Relaxed crystal structures

LiPrW2O8 (P-1), relaxed in HSE06:
{"group": "P-1", "cell": {"a": 7.106, "b": 7.379, "c": 7.544, "alpha": 114.24, "beta": 114.84, "gamma": 91.53}, "sites": [["Li", "2i", 0.2397, 0.1692, -0.0234], ["Pr", "2i", 0.1822, 0.7856, 0.4599], ["W", "2i", 0.2613, 0.7948, 0.0296], ["W", "2i", 0.3569, 0.4013, 0.7175], ["O", "2i", 0.0493, 0.8067, 0.0997], ["O", "2i", 0.1422, 0.4945, 0.8096], ["O", "2i", 0.1805, 0.1491, 0.574], ["O", "2i", 0.1836, 0.8668, 0.8157], ["O", "2i", 0.2916, 0.4903, 0.5232], ["O", "2i", 0.3884, 0.6683, 0.259], ["O", "2i", 0.4515, 0.0274, 0.2498], ["O", "2i", 0.4843, 0.3282, 0.0114]]}

LiLuW2O8 (P2/c), relaxed in HSE06:
{"group": "P2/n", "cell": {"a": 9.834, "b": 5.92, "c": 4.952, "beta": 91.98}, "sites": [["Lu", "2e", 0.25, 0.6771, 0.25], ["Li", "2f", 0.75, 0.7435, 0.25], ["W", "4g", 1.0153, 0.1768, 0.2499], ["O", "4g", 0.098, 0.8938, 0.4394], ["O", "4g", 0.8898, 0.9059, 0.0455], ["O", "4g", 0.1326, 0.3691, 0.4025], ["O", "4g", 0.8875, 0.3574, 0.1068]]}

LiLuW2O8 (P2/c), relaxed in r2SCAN:
{"group": "P2/n", "cell": {"a": 9.813, "b": 5.861, "c": 4.961, "beta": 92.21}, "sites": [["Lu", "2e", 0.25, 0.6823, 0.25], ["Li", "2f", 0.75, 0.7262, 0.25], ["W", "4g", 0.0153, 0.18, 0.2498], ["O", "4g", 0.0983, 0.8934, 0.4408], ["O", "4g", 0.8885, 0.9057, 0.0438], ["O", "4g", 0.1335, 0.3742, 0.4051], ["O", "4g", 0.8865, 0.3641, 0.1057]]}

LiTaWO6 (P-421m), relaxed in HSE06:
{"group": "P-42_1m", "cell": {"a": 4.672, "c": 9.331}, "sites": [["Li", "2c", 0, 0.5, 0.4217], ["Ta", "2c", 0, 0.5, 0.0893], ["W", "2c", 0, 0.5, 0.73], ["O", "4e", 0.3033, 0.8033, 0.079], ["O", "4e", 0.3002, 0.8002, 0.3907], ["O", "4e", 0.2852, 0.7852, 0.7738]]}

Li3Lu3W2O12 (Ia-3d), relaxed in HSE06:
{"group": "Ia-3d", "cell": {"a": 12.075}, "sites": [["Lu", "24c", 0.125, 0, 0.25], ["W", "16a", 0, 0, 0], ["Li", "24d", 0.375, 0, 0.25], ["O", "96h", -0.0271, 0.055, 0.1461]]}

LiInW2O8 (C2/c), relaxed in HSE06:
{"group": "C2/c", "cell": {"a": 9.623, "b": 11.739, "c": 4.937, "beta": 91.16}, "sites": [["W", "8f", 0.2429, 0.089, 0.2434], ["In", "4e", 0, 0.3349, 0.25], ["Li", "4e", 0.5, 0.3638, 0.25], ["O", "8f", 0.3548, 0.0541, 0.9334], ["O", "8f", 0.3704, 0.1792, 0.3973], ["O", "8f", 0.3555, 0.5474, 0.9511], ["O", "8f", 0.3782, 0.6871, 0.3988]]}

LiLuW2O8 (C2/c), relaxed in HSE06:
{"group": "C2/c", "cell": {"a": 9.825, "b": 11.935, "c": 4.942, "beta": 91.35}, "sites": [["W", "8f", 0.2389, 0.0879, 0.2397], ["Lu", "4e", 0, 0.3356, 0.25], ["Li", "4e", 0.5, 0.3764, 0.25], ["O", "8f", 0.3499, 0.0533, 0.935], ["O", "8f", 0.364, 0.1763, 0.392], ["O", "8f", 0.358, 0.5466, 0.955], ["O", "8f", 0.3802, 0.6845, 0.4015]]}

LiLuWO5 (P21/c), relaxed in HSE06:
{"group": "P2_1/a", "cell": {"a": 7.8, "b": 9.021, "c": 6.086, "beta": 113.26}, "sites": [["Lu", "4e", 0.1255, 0.4053, 0.2556], ["W", "4e", 0.5337, 0.2685, 0.7397], ["Li", "4e", 0.7324, 0.4532, 0.2259], ["O", "4e", 0.7385, 0.3542, 0.7405], ["O", "4e", 0.95, 0.3339, 0.4473], ["O", "4e", 0.0625, 0.195, 0.0536], ["O", "4e", 0.3575, 0.4107, 0.609], ["O", "4e", 0.6027, 0.0667, 0.879]]}

LiLuW2O8 (P2/c), relaxed in HSE06:
{"group": "P2/c", "cell": {"a": 9.769, "b": 5.566, "c": 5.05, "beta": 93.73}, "sites": [["Lu", "2e", 0, 0.7379, 0.25], ["Li", "2f", 0.5, 0.6578, 0.25], ["W", "4g", 0.261, 0.1851, 0.2181], ["O", "4g", 0.1328, 0.9262, -0.0232], ["O", "4g", 0.1296, 0.3999, 0.0989], ["O", "4g", 0.3487, 0.8857, 0.4118], ["O", "4g", 0.3778, 0.3673, 0.3917]]}
